Relaxed structures from a DFT study of a vacancy of O next to a vacancy of O in HfSiO4 (I41/amd)

They can include metastable forms and reference structures, such as a clean host or a free molecule. Learned potentials proposed many of the starting structures, and made any amorphous part.

A periodic cell (Hf30O118Si30, charge +4), relaxed in HSE06:
178
Lattice="9.8859 3.2953 8.9375 3.2953 -9.8859 -8.9375 -3.2953 9.8859 -8.9375" pbc="T T T"
O -0.009 1.215 -15.975
O 1.232 -3.264 -14.466
O 1.185 0.019 -13.803
Hf 3.162 -0.124 -13.406
Si -0.019 3.294 -13.406
O 3.298 -2.104 -12.997
O 3.737 2.109 -12.913
O -0.017 2.087 -12.318
O 0.001 4.508 -12.335
Si 3.29 -3.325 -11.91
Si 3.349 3.417 -11.872
O 4.54 -0.052 -11.562
O 2.1 0.046 -11.517
O -2.06 6.608 -11.506
O 2.113 3.235 -10.881
O 2.076 -3.285 -10.84
O 4.509 -3.307 -10.848
O 4.58 3.475 -10.845
Si 3.339 0.005 -10.452
Si 3.272 -6.598 -10.439
Hf -0.021 3.304 -10.428
Hf 6.594 3.213 -10.288
O 6.643 -1.242 -9.992
O -0.061 1.222 -9.966
O 6.625 1.16 -9.968
O 0.008 5.378 -10.016
O 3.273 -7.814 -9.365
O 3.271 -5.383 -9.366
O 3.314 -1.2 -9.37
O 3.384 1.231 -9.391
O 3.265 5.375 -9.354
Hf 3.301 -3.297 -8.944
Si 6.633 -0.051 -8.885
Hf 3.278 3.303 -8.91
Si 0.008 6.591 -8.938
Hf -3.276 9.887 -8.922
O 1.213 -3.278 -8.524
O 5.388 -3.274 -8.535
O 1.207 3.29 -8.539
O 5.386 3.271 -8.499
O 7.8 3.283 -8.501
O 5.329 -6.568 -7.891
O 1.222 0.012 -7.859
O 1.215 6.587 -7.856
O 5.407 -0.033 -7.846
O 7.84 -0.028 -7.826
O -1.199 6.589 -7.85
Hf 3.23 -6.594 -7.475
Si 6.602 -3.259 -7.465
Hf 3.349 -0.01 -7.481
Si -0.003 3.278 -7.453
Si 6.593 3.285 -7.409
Hf 3.291 6.581 -7.45
O 3.285 2.072 -7.052
O 3.301 -4.517 -7.042
O 3.304 -2.083 -7.049
O 9.891 2.086 -7.019
O 3.282 4.499 -7.043
O 6.594 -4.485 -6.402
O 6.626 -2.077 -6.357
O 0.011 2.064 -6.372
O 6.599 2.071 -6.352
O -0.018 4.485 -6.368
O 6.583 4.505 -6.36
O 0.035 8.702 -6.343
Hf 6.485 -6.497 -6.089
Si 3.307 -3.297 -5.972
Si 3.285 3.282 -5.969
Si 9.852 3.305 -5.955
Hf 0.011 6.555 -5.98
Hf 6.579 6.582 -5.973
Hf 0.195 -0.006 -5.946
Hf 6.619 0.006 -5.927
O 2.146 -0.015 -5.553
O 4.544 -0.007 -5.55
O 2.077 6.59 -5.55
O 4.502 6.611 -5.568
O 8.67 6.597 -5.565
O 4.519 -6.637 -5.517
O 8.694 0.031 -5.519
O 2.111 10.336 -4.965
O 2.095 -3.286 -4.891
O 4.519 -3.298 -4.894
O 2.07 3.276 -4.894
O 4.495 3.286 -4.897
O 8.659 3.308 -4.866
O 8.686 -3.378 -4.831
Hf 6.578 -3.26 -4.465
Si 3.358 -0.011 -4.459
Si 9.906 0.08 -4.458
Hf -0.003 3.29 -4.473
Hf 6.571 3.302 -4.468
Si 3.295 6.591 -4.485
O 6.567 -5.39 -4.113
O -0.085 1.176 -4.106
O -0.017 5.365 -4.062
O 6.58 5.387 -4.063
O 6.591 7.81 -4.059
O 6.613 -1.206 -4.039
O 6.588 1.22 -4.037
O 3.313 -1.219 -3.39
O 9.892 -1.141 -3.379
O 3.3 1.203 -3.398
O 9.908 1.265 -3.359
O 3.302 5.388 -3.407
O 3.259 7.829 -3.425
Hf 3.313 -3.298 -2.98
Hf 9.881 -3.097 -2.988
Si 6.59 0.011 -2.965
Hf 3.27 3.288 -3.016
Si 6.585 6.596 -2.985
Hf 9.836 3.326 -2.932
Hf 3.402 9.801 -2.852
O 5.392 -3.296 -2.573
O 7.809 -3.292 -2.56
O 11.942 -3.296 -2.577
O 1.182 3.271 -2.591
O 5.341 3.305 -2.584
O 7.776 3.311 -2.571
O 5.418 9.892 -2.528
O 1.157 -0.013 -1.922
O 5.375 -0.008 -1.888
O 7.803 0.011 -1.887
O 5.371 6.612 -1.91
O 7.794 6.598 -1.9
Si 6.591 -3.288 -1.482
Hf 3.278 -0.007 -1.497
Si 6.552 3.308 -1.525
Hf 3.294 6.551 -1.496
Si 6.644 9.896 -1.461
Hf 9.887 0.05 -1.445
O 9.889 -4.528 -1.23
O 3.306 -2.076 -1.066
O 9.874 -2.076 -1.082
O 3.241 2.071 -1.105
O 3.25 4.502 -1.112
O 9.815 2.112 -1.015
O 6.588 -2.079 -0.396
O 6.554 2.099 -0.437
O 6.559 4.511 -0.432
O 6.628 8.68 -0.39
O 6.605 11.11 -0.394
Si 9.864 -3.348 -0.063
Si 3.226 3.288 -0.058
Hf 6.592 -0.007 -0.026
Hf 6.595 6.615 -0.008
Si 9.828 3.32 0.072
O 2.091 0.005 0.422
O 8.669 -0.013 0.425
O 4.523 6.574 0.409
O 8.664 6.581 0.419
O 4.525 0.074 0.452
O 8.658 -3.355 1.023
O 11.069 -3.352 1.027
O 4.439 3.304 1.024
O 8.649 3.317 1.236
Hf 6.493 3.305 1.352
Si 3.298 0.039 1.508
Si 9.891 0 1.493
Hf 6.614 9.879 1.52
O 6.542 -1.171 1.944
O 6.772 1.297 1.91
O 6.586 7.753 1.937
O 6.605 5.287 1.95
O 9.882 -1.216 2.562
O 3.235 1.242 2.617
O 9.887 1.214 2.574
Si 6.718 0.064 2.936
Si 6.582 6.524 2.994
O 5.402 3.154 3.316
O 7.796 -0.012 4.117
O 7.773 6.508 4.103
Hf 9.934 -0.02 4.47
Si 5.351 2.062 4.467
O 9.811 2.09 4.841
O 6.444 2.12 5.618
Si 9.819 3.284 5.949
O 8.58 3.31 6.99

A periodic cell (Hf30O118Si30, charge +2), relaxed in HSE06:
178
Lattice="9.8859 3.2953 8.9375 3.2953 -9.8859 -8.9375 -3.2953 9.8859 -8.9375" pbc="T T T"
O 0.001 1.216 -15.981
Si -0.002 0.01 -14.896
O 1.213 -3.262 -14.483
O 1.213 0.014 -13.823
Hf 3.28 0 -13.406
Si -0.009 3.309 -13.414
O 3.313 -2.081 -12.99
O 3.308 2.084 -12.989
O 0 2.102 -12.332
O 0 4.517 -12.333
Si 3.295 -3.295 -11.913
Hf 0 0.036 -11.915
Si 3.321 3.297 -11.914
O 2.093 0.009 -11.509
O 4.528 -0.01 -11.505
O -2.092 6.588 -11.506
O 4.589 3.296 -10.888
O 2.078 -3.285 -10.84
O 4.513 -3.305 -10.84
O 2.119 3.298 -10.826
Si 3.286 -6.593 -10.432
Si 3.304 0.003 -10.432
Hf -0.001 3.31 -10.433
Hf 6.591 3.295 -10.272
O 6.593 1.201 -10.144
O 6.592 -1.24 -10.021
O 0.004 1.236 -10.011
O 0.003 5.38 -10.014
O 3.278 -7.814 -9.366
O 3.292 -5.382 -9.355
O 3.299 -1.208 -9.355
O 3.313 1.224 -9.366
O 3.308 5.369 -9.362
Si 6.595 0.013 -8.983
Hf 3.295 -3.295 -8.938
Si 0.002 0.029 -8.929
Hf 3.265 3.294 -8.923
Si 0 6.591 -8.935
O 1.208 -3.278 -8.521
O 5.383 -3.312 -8.521
O 1.206 3.303 -8.517
O 5.388 3.295 -8.502
O 7.793 3.296 -8.502
O 5.372 -6.608 -7.859
O 1.219 0.017 -7.859
O 5.386 0.037 -7.905
O 7.803 0.037 -7.905
O -1.214 6.595 -7.86
O 1.214 6.587 -7.86
Hf 3.287 -6.588 -7.461
Hf 3.304 -0.003 -7.461
Hf 3.295 6.586 -7.456
Si 6.595 -3.303 -7.444
Si -0.012 3.297 -7.444
Si 6.591 3.295 -7.402
O 3.286 -4.508 -7.041
O 3.304 -2.082 -7.041
O 3.294 2.08 -7.043
O 9.888 2.091 -7.038
O 3.293 4.5 -7.038
O 6.596 -4.511 -6.362
O 6.611 -2.082 -6.378
O -0.01 2.083 -6.367
O 6.592 2.078 -6.355
O -0.024 4.504 -6.361
O 6.589 4.513 -6.355
O 0.024 8.678 -6.361
Hf 6.562 -6.593 -5.956
Si 3.295 -3.295 -5.964
Hf 0.029 0.003 -5.956
Hf 6.589 0.001 -5.968
Si 3.297 3.286 -5.959
Hf 0 6.591 -5.957
Hf 6.592 6.59 -5.968
O 4.514 -0.01 -5.559
O 8.671 0.027 -5.559
O 4.511 6.564 -5.56
O 8.667 6.601 -5.559
O 4.501 -6.584 -5.548
O 2.089 -0.007 -5.548
O 2.082 6.558 -5.545
O 2.083 -3.294 -4.887
O 4.507 -3.296 -4.887
O 2.082 3.282 -4.886
O 4.509 3.281 -4.884
O 8.672 3.31 -4.884
O 8.695 -3.36 -4.836
O 2.111 9.951 -4.837
Hf 6.571 -3.295 -4.467
Si 3.304 -0.013 -4.476
Si 9.881 0.079 -4.489
Hf 0.016 3.295 -4.468
Si 3.3 6.512 -4.489
Hf 6.591 3.295 -4.45
O 6.608 -1.216 -4.061
O -0.012 1.212 -4.051
O 6.592 1.208 -4.055
O -0.018 5.377 -4.052
O 6.59 5.383 -4.055
O 6.573 7.807 -4.061
O 6.602 -5.375 -4.048
O 3.295 -1.221 -3.396
O 9.881 -1.14 -3.402
O 3.296 1.194 -3.395
O 9.88 1.258 -3.389
O 3.301 5.333 -3.389
O 3.3 7.731 -3.402
Hf 3.295 -3.295 -2.976
Hf 9.884 -3.087 -2.991
Si 6.595 -0.003 -2.981
Hf 3.295 3.26 -2.978
Si 6.586 6.594 -2.981
Hf 3.297 9.679 -2.991
O 5.387 -3.293 -2.569
O 7.819 -3.281 -2.562
O 11.949 -3.285 -2.567
O 1.202 3.287 -2.572
O 5.376 3.287 -2.564
O 7.805 3.304 -2.564
O 5.362 9.872 -2.562
O 1.176 -0.002 -1.889
O 5.382 -0.011 -1.903
O 7.809 0.001 -1.902
O 5.373 6.59 -1.902
O 7.8 6.602 -1.903
Si 6.597 -3.294 -1.489
Hf 3.296 -0.014 -1.496
Hf 9.885 0.067 -1.464
Si 6.591 3.295 -1.494
Hf 3.296 6.524 -1.464
Si 6.585 9.885 -1.489
O 9.884 -4.496 -1.207
O 3.292 -2.085 -1.076
O 9.885 -2.056 -1.084
O 3.291 2.06 -1.073
O 9.888 2.114 -1.069
O 3.294 4.477 -1.069
O 6.592 -2.087 -0.404
O 6.594 2.084 -0.415
O 6.587 4.507 -0.415
O 6.589 8.678 -0.404
O 6.578 11.108 -0.424
Si 9.882 -3.309 -0.045
Hf 0.031 0.002 0.014
Hf 6.588 -0.002 -0.005
Si 3.293 3.266 0.008
Hf 6.593 6.593 -0.005
O 2.09 -0.008 0.42
O 4.515 -0.003 0.413
O 8.67 0.021 0.415
O 4.511 6.57 0.415
O 8.667 6.594 0.413
O 8.673 -3.332 1.032
O 11.09 -3.333 1.032
O 4.505 3.283 1.086
O 8.676 3.308 1.086
Si 3.308 -0.001 1.493
Si 9.881 0.008 1.493
Hf 6.591 3.296 1.453
Hf 6.591 9.89 1.481
O 6.598 -1.207 1.935
O 6.591 1.23 1.907
O 6.591 5.361 1.907
O 6.583 7.797 1.935
O 9.866 -1.213 2.559
O 3.306 1.212 2.571
O 9.88 1.216 2.575
Si 6.594 0.026 2.983
Si 6.587 6.565 2.983
O 5.376 3.298 3.422
O 7.805 3.292 3.422
O 7.782 0.066 4.101
O 7.775 6.526 4.101
Hf 9.906 0 4.471
Si 6.591 3.292 4.469
O 9.875 2.08 4.89
Si 9.86 3.295 5.961
O 8.593 3.296 6.987

A periodic cell (Hf30O118Si30, charge +1, net moment 1 μB), relaxed in HSE06:
178
Lattice="9.8859 3.2953 8.9375 3.2953 -9.8859 -8.9375 -3.2953 9.8859 -8.9375" pbc="T T T"
O -0.001 1.212 -15.977
O 1.212 -3.279 -14.482
O 1.21 0.003 -13.821
Hf 3.283 0.001 -13.406
Si 0 3.301 -13.412
O 3.305 -2.081 -12.99
O 3.291 2.082 -12.989
O 0.001 2.091 -12.331
O 0.002 4.511 -12.332
Si 3.295 -3.295 -11.915
Hf -0.005 0.017 -11.913
Si 3.303 3.297 -11.919
O 2.084 0.002 -11.505
O 4.516 0.004 -11.505
O -2.088 6.586 -11.506
O 4.553 3.296 -10.881
O 2.079 -3.291 -10.841
O 4.511 -3.299 -10.841
O 2.103 3.297 -10.83
Si 3.294 -6.593 -10.43
Si 3.297 0.003 -10.43
Hf 0 3.302 -10.429
Hf 6.591 3.295 -10.376
O 6.59 1.206 -10.113
O 6.589 -1.222 -10.025
O -0.006 1.223 -10.007
O 0.002 5.379 -10.014
O 3.291 -7.811 -9.36
O 3.295 -5.381 -9.354
O 3.296 -1.209 -9.354
O 3.3 1.221 -9.36
O 3.301 5.373 -9.359
Si 6.589 0.015 -8.971
Hf 3.295 -3.295 -8.938
Hf 3.283 3.296 -8.93
Si 0 6.591 -8.936
O 1.209 -3.288 -8.523
O 5.381 -3.302 -8.523
O 1.21 3.299 -8.519
O 5.384 3.296 -8.526
O 7.797 3.295 -8.526
O 5.381 -6.598 -7.858
O 1.21 0.008 -7.858
O 5.379 0.03 -7.894
O 7.8 0.029 -7.894
O -1.214 6.593 -7.861
O 1.214 6.589 -7.861
Hf 3.299 -6.591 -7.454
Hf 3.291 0 -7.454
Hf 3.296 6.59 -7.455
Si 6.594 -3.297 -7.446
Si -0.005 3.296 -7.445
Si 6.591 3.295 -7.436
O 3.291 -4.508 -7.039
O 3.299 -2.083 -7.039
O 3.296 2.084 -7.039
O 9.884 2.085 -7.037
O 3.298 4.506 -7.037
O 6.596 -4.505 -6.365
O 6.601 -2.077 -6.378
O -0.007 2.085 -6.366
O 6.591 2.083 -6.37
O -0.012 4.507 -6.365
O 6.591 4.508 -6.37
O 0.012 8.675 -6.365
Si 3.295 -3.295 -5.963
Hf 6.586 0.005 -5.968
Si 3.299 3.293 -5.959
Si 9.883 3.298 -5.959
Hf 0 6.591 -5.957
Hf 6.595 6.586 -5.968
Hf 6.596 -6.591 -5.947
O 4.508 -0.004 -5.554
O 8.669 0.013 -5.555
O 4.512 6.578 -5.555
O 8.673 6.595 -5.554
O 4.509 -6.588 -5.547
O 2.082 -0.002 -5.547
O 2.084 6.575 -5.544
O 2.083 -3.297 -4.886
O 4.507 -3.293 -4.886
O 8.685 -3.329 -4.853
O 2.085 3.292 -4.884
O 4.51 3.29 -4.881
O 8.671 3.301 -4.881
O 2.097 9.919 -4.853
Hf 6.579 -3.293 -4.469
Si 3.295 -0.005 -4.474
Si 9.881 0.037 -4.48
Hf 0.013 3.294 -4.469
Hf 6.591 3.295 -4.458
Si 3.301 6.554 -4.48
O 6.599 -1.213 -4.059
O 0.004 1.214 -4.051
O 6.589 1.211 -4.058
O -0.01 5.377 -4.052
O 6.592 5.38 -4.058
O 6.582 7.804 -4.059
O 6.587 -5.373 -4.05
O 3.293 -1.216 -3.395
O 9.882 -1.182 -3.399
O 3.294 1.204 -3.393
O 9.88 1.231 -3.389
O 3.301 5.36 -3.389
O 3.3 7.773 -3.399
Hf 3.295 -3.295 -2.978
Hf 9.886 -3.181 -2.99
Si 6.591 -0.001 -2.981
Hf 3.3 3.278 -2.975
Si 6.59 6.592 -2.981
Hf 3.295 9.772 -2.99
O 5.383 -3.29 -2.568
O 7.813 -3.295 -2.565
O 11.96 -3.299 -2.567
O 1.211 3.293 -2.568
O 5.379 3.292 -2.56
O 7.802 3.299 -2.56
O 5.368 9.886 -2.565
O 1.192 -0.001 -1.892
O 5.379 -0.004 -1.903
O 7.805 0.001 -1.904
O 5.376 6.59 -1.904
O 7.802 6.595 -1.903
Si 6.594 -3.294 -1.49
Hf 3.295 -0.006 -1.491
Hf 9.884 0.035 -1.475
Si 6.591 3.295 -1.48
Hf 3.298 6.555 -1.475
Si 6.587 9.885 -1.49
O 9.887 -4.501 -1.175
O 3.293 -2.084 -1.076
O 9.887 -2.074 -1.088
O 3.301 2.073 -1.07
O 9.879 2.098 -1.067
O 3.303 4.493 -1.067
O 6.594 -2.084 -0.409
O 6.592 2.083 -0.404
O 6.589 4.508 -0.404
O 6.587 8.675 -0.409
O 6.585 11.104 -0.422
Si 9.887 -3.31 -0.034
Hf 0.013 0 0.007
Hf 6.588 0.004 -0.001
Si 3.303 3.281 0.011
Si 9.878 3.31 0.011
Hf 6.593 6.587 -0.001
O 2.085 -0.004 0.419
O 4.51 -0.004 0.415
O 8.672 0.007 0.413
O 4.509 6.584 0.413
O 8.671 6.594 0.415
O 8.676 -3.324 1.043
O 11.097 -3.325 1.044
O 4.513 3.29 1.096
O 8.668 3.301 1.096
Si 3.301 -0.001 1.493
Si 9.883 0.002 1.492
Hf 6.591 3.295 1.518
Hf 6.589 9.886 1.483
O 6.595 -1.209 1.923
O 6.59 1.219 1.91
O 6.591 5.371 1.91
O 6.586 7.8 1.923
O 9.876 -1.218 2.559
O 3.302 1.211 2.571
O 9.88 1.209 2.572
Si 6.592 0.014 2.985
Hf 9.881 3.296 2.99
Si 6.59 6.576 2.985
O 5.384 3.297 3.451
O 7.797 3.294 3.45
O 7.791 0.034 4.084
O 7.789 6.557 4.084
Hf 9.898 -0.002 4.469
Si 6.591 3.295 4.577
O 9.89 2.078 4.888
Si 9.878 3.294 5.956
O 8.628 3.295 6.994

A periodic cell (Hf30O118Si30, charge +4), relaxed in DD-r2SCAN (26.9% exact exchange):
178
Lattice="9.8282 3.2761 8.9057 3.2761 -9.8282 -8.9057 -3.2761 9.8282 -8.9057" pbc="T T T"
O -0.011 1.208 -15.913
O 1.225 -3.246 -14.41
O 1.179 0.018 -13.758
Hf 3.146 -0.122 -13.358
Si -0.022 3.272 -13.357
O 3.279 -2.091 -12.946
O 3.716 2.095 -12.866
O -0.021 2.072 -12.277
O -0.001 4.481 -12.295
Si 3.27 -3.306 -11.868
Si 3.323 3.393 -11.831
O 4.514 -0.051 -11.516
O 2.086 0.047 -11.473
O -2.047 6.569 -11.461
O 2.061 -3.268 -10.806
O 4.483 -3.289 -10.813
O 2.095 3.211 -10.847
O 4.55 3.453 -10.812
Si 3.252 -6.562 -10.402
Si 3.318 0.004 -10.414
Hf -0.022 3.282 -10.391
Hf 6.554 3.193 -10.253
O 6.602 -1.239 -9.953
O 0.006 5.343 -9.976
O -0.062 1.214 -9.926
O 6.584 1.152 -9.929
O 3.364 1.225 -9.362
O 3.253 -7.772 -9.335
O 3.25 -5.352 -9.336
O 3.291 -1.196 -9.341
O 3.242 5.34 -9.326
Hf 3.28 -3.28 -8.912
Si 6.592 -0.053 -8.854
Hf 3.257 3.282 -8.878
Si 0.006 6.551 -8.906
Hf -3.258 9.828 -8.889
O 1.206 -3.262 -8.489
O 5.353 -3.255 -8.5
O 1.2 3.268 -8.504
O 5.351 3.252 -8.466
O 7.754 3.263 -8.467
O 5.294 -6.532 -7.864
O 1.213 0.01 -7.833
O 5.372 -0.036 -7.823
O 7.794 -0.03 -7.803
O 1.208 6.547 -7.831
O -1.195 6.551 -7.826
Hf 3.326 -0.012 -7.453
Hf 3.21 -6.558 -7.448
Si 6.562 -3.241 -7.438
Si -0.005 3.257 -7.426
Si 6.553 3.264 -7.383
Hf 3.269 6.541 -7.423
O 3.282 -4.495 -7.012
O 3.282 -2.071 -7.02
O 3.264 2.057 -7.022
O 9.832 2.07 -6.99
O 3.262 4.472 -7.014
O 6.555 -4.46 -6.382
O 0.008 2.049 -6.352
O 6.587 -2.064 -6.338
O 6.558 2.056 -6.335
O -0.02 4.459 -6.349
O 6.543 4.478 -6.341
O 0.037 8.649 -6.323
Hf 6.446 -6.46 -6.066
Si 3.285 -3.28 -5.951
Hf 0.009 6.517 -5.958
Hf 6.539 6.541 -5.952
Hf 0.187 -0.008 -5.924
Hf 6.579 0.004 -5.906
Si 3.265 3.261 -5.947
Si 9.794 3.284 -5.933
O 4.492 -6.603 -5.493
O 2.129 -0.017 -5.528
O 4.516 -0.009 -5.527
O 8.64 0.029 -5.495
O 2.061 6.547 -5.526
O 4.476 6.571 -5.544
O 8.616 6.557 -5.541
O 2.08 -3.268 -4.878
O 4.493 -3.281 -4.881
O 2.055 3.255 -4.881
O 4.469 3.265 -4.883
O 8.606 3.286 -4.852
O 2.097 10.275 -4.947
O 8.632 -3.361 -4.818
Hf 6.538 -3.243 -4.45
Hf -0.004 3.27 -4.457
Hf 6.531 3.281 -4.452
Si 3.273 6.55 -4.469
Si 3.336 -0.012 -4.444
Si 9.846 0.077 -4.442
O 6.524 -5.36 -4.096
O -0.084 1.169 -4.086
O 6.573 -1.203 -4.021
O 6.547 1.213 -4.019
O -0.019 5.331 -4.044
O 6.54 5.352 -4.044
O 6.551 7.764 -4.04
O 3.292 -1.216 -3.382
O 9.833 -1.139 -3.372
O 3.279 1.195 -3.39
O 9.85 1.256 -3.35
O 3.282 5.352 -3.398
O 3.235 7.782 -3.418
Hf 3.293 -3.281 -2.97
Hf 9.821 -3.086 -2.978
Si 6.55 0.009 -2.955
Hf 3.249 3.267 -3.004
Si 6.544 6.555 -2.974
Hf 9.778 3.304 -2.921
Hf 3.382 9.742 -2.842
O 5.358 -3.279 -2.561
O 11.869 -3.28 -2.564
O 1.175 3.25 -2.577
O 5.307 3.283 -2.57
O 7.731 3.289 -2.557
O 7.763 -3.277 -2.547
O 5.385 9.832 -2.515
O 1.153 -0.015 -1.919
O 5.34 -0.009 -1.885
O 7.758 0.009 -1.884
O 5.335 6.573 -1.907
O 7.749 6.557 -1.896
Si 6.551 -3.271 -1.477
Hf 3.257 -0.009 -1.492
Si 6.512 3.286 -1.519
Hf 3.272 6.511 -1.491
Si 6.605 9.837 -1.455
Hf 9.828 0.046 -1.441
O 9.83 -4.506 -1.221
O 3.287 -2.064 -1.059
O 9.814 -2.066 -1.076
O 3.22 2.055 -1.096
O 3.228 4.475 -1.103
O 9.757 2.095 -1.007
O 6.549 -2.068 -0.399
O 6.516 2.083 -0.438
O 6.519 4.485 -0.434
O 6.589 8.626 -0.392
O 6.565 11.045 -0.397
Si 9.805 -3.33 -0.063
Si 3.204 3.267 -0.056
Hf 6.552 -0.009 -0.026
Hf 6.555 6.574 -0.008
Si 9.77 3.298 0.071
O 2.076 0.003 0.425
O 8.615 -0.017 0.428
O 4.496 6.534 0.412
O 8.61 6.541 0.422
O 4.5 0.074 0.456
O 8.604 -3.338 1.015
O 11.004 -3.334 1.02
O 4.412 3.282 1.018
O 8.595 3.295 1.227
Hf 6.454 3.283 1.349
Si 3.278 0.037 1.503
Si 9.832 -0.003 1.488
Hf 6.574 9.819 1.515
O 6.499 -1.171 1.942
O 6.731 1.285 1.909
O 6.566 5.256 1.944
O 6.546 7.71 1.935
O 9.822 -1.213 2.55
O 3.218 1.235 2.604
O 9.825 1.207 2.561
Si 6.675 0.057 2.928
Si 6.542 6.485 2.983
O 5.369 3.136 3.307
O 7.75 -0.017 4.101
O 7.728 6.47 4.084
Hf 9.873 -0.022 4.455
Si 5.32 2.05 4.451
O 9.751 2.074 4.829
O 6.407 2.107 5.596
Si 9.762 3.263 5.929
O 8.53 3.289 6.965

A periodic cell (Hf30O118Si30, charge +2), relaxed in DD-r2SCAN (26.9% exact exchange):
178
Lattice="9.8282 3.2761 8.9057 3.2761 -9.8282 -8.9057 -3.2761 9.8282 -8.9057" pbc="T T T"
O 0 1.21 -15.919
Si -0.003 0.01 -14.842
O 1.207 -3.243 -14.426
O 1.207 0.013 -13.777
Hf 3.26 0 -13.357
Si -0.01 3.289 -13.365
O 3.294 -2.067 -12.938
O 3.287 2.07 -12.937
O -0.001 2.087 -12.292
O -0.001 4.492 -12.292
Si 3.276 -3.276 -11.87
Hf 0 0.035 -11.871
Si 3.298 3.277 -11.87
O 2.078 0.008 -11.464
O 4.502 -0.009 -11.459
O -2.078 6.549 -11.461
O 2.064 -3.267 -10.805
O 4.488 -3.286 -10.805
O 2.102 3.278 -10.791
O 4.557 3.276 -10.847
Si 3.267 -6.555 -10.394
Si 3.284 0.002 -10.394
Hf -0.001 3.29 -10.395
Hf 6.552 3.276 -10.235
O 6.554 1.195 -10.103
O 6.553 -1.233 -9.982
O 0.003 1.229 -9.97
O 0.002 5.347 -9.973
O 3.259 -7.77 -9.336
O 3.272 -5.349 -9.325
O 3.279 -1.203 -9.325
O 3.292 1.218 -9.336
O 3.287 5.335 -9.331
Hf 3.276 -3.276 -8.905
Si 0.002 0.029 -8.896
Si 6.556 0.012 -8.95
Hf 3.246 3.275 -8.891
Si -0.001 6.552 -8.902
O 1.202 -3.26 -8.486
O 5.349 -3.293 -8.486
O 1.199 3.283 -8.481
O 5.354 3.275 -8.467
O 7.749 3.277 -8.467
O 5.353 0.037 -7.88
O 7.759 0.037 -7.88
O 5.338 -6.569 -7.834
O 1.213 0.017 -7.834
O 1.208 6.547 -7.835
O -1.209 6.557 -7.835
Hf 3.267 -6.549 -7.433
Si 6.557 -3.284 -7.417
Hf 3.284 -0.003 -7.433
Si -0.013 3.277 -7.417
Si 6.552 3.276 -7.375
Hf 3.275 6.548 -7.428
O 3.267 -4.484 -7.011
O 3.284 -2.069 -7.011
O 3.275 2.065 -7.013
O 9.829 2.077 -7.008
O 3.274 4.475 -7.008
O 6.573 -2.069 -6.358
O 6.558 -4.486 -6.343
O -0.012 2.069 -6.347
O 6.554 2.064 -6.335
O -0.026 4.479 -6.341
O 6.55 4.488 -6.335
O 0.025 8.625 -6.341
Hf 6.523 -6.555 -5.933
Si 3.276 -3.276 -5.942
Hf 0.028 0.002 -5.933
Hf 6.551 0 -5.946
Si 3.278 3.266 -5.937
Hf -0.001 6.552 -5.935
Hf 6.552 6.552 -5.946
O 4.476 -6.546 -5.523
O 2.075 -0.007 -5.523
O 4.489 -0.011 -5.534
O 8.618 0.026 -5.535
O 2.068 6.519 -5.521
O 4.485 6.525 -5.535
O 8.614 6.563 -5.534
O 2.069 -3.275 -4.873
O 4.482 -3.277 -4.873
O 2.068 3.262 -4.871
O 4.484 3.262 -4.869
O 8.619 3.29 -4.869
O 8.642 -3.343 -4.822
O 2.096 9.894 -4.823
Hf 6.532 -3.276 -4.45
Si 3.285 -0.014 -4.459
Si 9.823 0.077 -4.471
Hf 0.015 3.276 -4.451
Si 3.28 6.475 -4.471
Hf 6.552 3.276 -4.433
O 6.562 -5.343 -4.028
O 6.57 -1.211 -4.041
O -0.012 1.206 -4.031
O 6.553 1.202 -4.036
O -0.019 5.343 -4.033
O 6.551 5.35 -4.035
O 6.533 7.763 -4.041
O 3.276 -1.216 -3.387
O 9.823 -1.137 -3.394
O 3.276 1.189 -3.386
O 9.822 1.251 -3.38
O 3.281 5.301 -3.38
O 3.28 7.689 -3.394
Hf 3.276 -3.276 -2.964
Hf 9.826 -3.075 -2.979
Si 6.556 -0.004 -2.969
Hf 3.275 3.241 -2.966
Si 6.547 6.556 -2.969
Hf 3.278 9.627 -2.979
O 5.353 -3.274 -2.555
O 11.877 -3.267 -2.553
O 1.197 3.268 -2.558
O 5.343 3.268 -2.55
O 7.761 3.284 -2.55
O 7.774 -3.264 -2.548
O 5.329 9.816 -2.548
O 1.173 -0.002 -1.885
O 5.348 -0.012 -1.9
O 7.765 0 -1.899
O 5.339 6.552 -1.899
O 7.755 6.564 -1.9
Si 6.557 -3.275 -1.483
Hf 3.276 -0.014 -1.489
Hf 9.827 0.065 -1.459
Si 6.552 3.276 -1.488
Hf 3.276 6.487 -1.459
Si 6.546 9.827 -1.483
O 9.826 -4.471 -1.197
O 3.273 -2.071 -1.067
O 9.826 -2.043 -1.077
O 3.272 2.046 -1.064
O 9.829 2.099 -1.06
O 3.274 4.453 -1.06
O 6.554 -2.073 -0.406
O 6.555 2.07 -0.417
O 6.548 4.482 -0.417
O 6.55 8.625 -0.406
O 6.54 11.045 -0.426
Si 9.824 -3.288 -0.044
Hf 0.029 0.001 0.015
Hf 6.55 -0.003 -0.005
Si 3.273 3.247 0.01
Hf 6.554 6.555 -0.005
O 2.076 -0.008 0.424
O 4.49 -0.004 0.417
O 8.618 0.02 0.418
O 4.486 6.531 0.418
O 8.613 6.555 0.417
O 8.62 -3.313 1.026
O 11.027 -3.313 1.026
O 4.48 3.263 1.08
O 8.623 3.289 1.08
Hf 6.552 3.276 1.449
Si 3.288 -0.001 1.489
Si 9.823 0.008 1.489
Hf 6.552 9.833 1.477
O 6.559 -1.202 1.933
O 6.552 1.224 1.905
O 6.551 5.328 1.905
O 6.544 7.754 1.933
O 9.807 -1.207 2.547
O 3.287 1.207 2.559
O 9.822 1.21 2.563
Si 6.555 0.025 2.973
Si 6.548 6.527 2.973
O 5.343 3.279 3.416
O 7.76 3.273 3.416
O 7.738 0.066 4.083
O 7.731 6.486 4.083
Hf 9.847 0 4.456
Si 6.552 3.275 4.453
O 9.817 2.066 4.878
Si 9.805 3.275 5.942
O 8.546 3.276 6.964
